Relaxed structures: AlAs0.375P0.625/GaAs0.375P0.625 on AlP(001)

Each layer is strained to the substrate's lattice, and an alloy is one quasirandom cell.

A superlattice of the two layers (Al24As22Ga24P26), relaxed in r2SCAN:
96
Lattice="7.7259 0 0 0 7.7259 0 0 0 33.5028" pbc="T T T"
Al 3.921 3.877 0.742
Al 7.668 3.9 0.694
Al 3.921 7.712 0.742
Al 7.668 7.688 0.694
As 1.916 3.879 2.105
P 5.811 3.878 2.14
As 1.916 7.71 2.105
P 5.811 7.711 2.14
Al 1.923 1.931 3.533
Al 5.806 1.931 3.477
Al 5.833 5.794 3.523
Al 1.891 5.794 3.579
As 3.878 1.931 4.949
As 7.712 1.931 4.964
As 3.876 5.794 4.96
P 7.712 5.794 4.951
Al 3.867 0 6.406
Al 3.867 3.863 6.406
Al 7.721 3.911 6.362
Al 7.721 7.678 6.362
P 1.917 3.877 7.742
P 5.809 3.877 7.741
P 1.917 7.712 7.742
P 5.809 7.712 7.741
Al 1.885 1.931 9.082
Al 5.84 1.931 9.07
Al 1.929 5.794 9.126
Al 5.797 5.794 9.113
As 3.871 1.931 10.481
P 7.717 1.931 10.479
P 3.872 5.794 10.475
P 7.717 5.794 10.48
Al 7.69 0 11.836
Al 7.69 3.863 11.836
Al 3.901 3.912 11.881
Al 3.901 7.677 11.881
As 1.918 3.879 13.276
P 5.81 3.878 13.252
As 1.918 7.71 13.276
P 5.81 7.711 13.252
Al 5.79 1.931 14.591
Al 5.849 5.794 14.637
Al 1.94 1.931 14.702
Al 1.874 5.794 14.748
As 3.902 1.931 16.107
As 7.691 1.931 16.081
As 3.897 5.794 16.077
P 7.687 5.794 16.104
Ga 3.922 3.88 17.543
Ga 7.669 3.897 17.494
Ga 3.922 7.709 17.543
Ga 7.67 7.691 17.494
As 1.917 3.879 18.901
P 5.812 3.878 18.926
As 1.917 7.709 18.901
P 5.812 7.71 18.926
Ga 1.923 1.931 20.315
Ga 5.808 1.931 20.252
Ga 5.836 5.794 20.301
Ga 1.888 5.794 20.365
As 3.879 1.931 21.72
As 7.712 1.931 21.736
As 3.876 5.794 21.733
P 7.711 5.794 21.723
Ga 7.719 3.914 23.125
Ga 7.719 7.675 23.125
Ga 3.869 0.001 23.172
Ga 3.869 3.862 23.172
P 1.916 3.877 24.494
P 5.808 3.877 24.496
P 1.916 7.712 24.494
P 5.808 7.712 24.496
Ga 1.881 1.931 25.825
Ga 5.842 1.931 25.813
Ga 1.929 5.794 25.87
Ga 5.796 5.794 25.858
As 3.87 1.931 27.216
P 7.715 1.931 27.213
P 3.873 5.794 27.212
P 7.717 5.794 27.214
Ga 7.69 -0.001 28.559
Ga 3.902 3.915 28.607
Ga 7.69 3.863 28.559
Ga 3.902 7.674 28.607
As 1.918 3.878 29.993
P 5.811 3.877 29.964
As 1.918 7.711 29.993
P 5.811 7.711 29.964
Ga 5.792 1.931 31.29
Ga 5.847 5.794 31.336
Ga 1.939 1.931 31.409
Ga 1.874 5.794 31.455
As 3.905 1.931 32.808
As 7.688 1.931 32.789
As 3.899 5.794 32.785
P 7.683 5.794 32.805
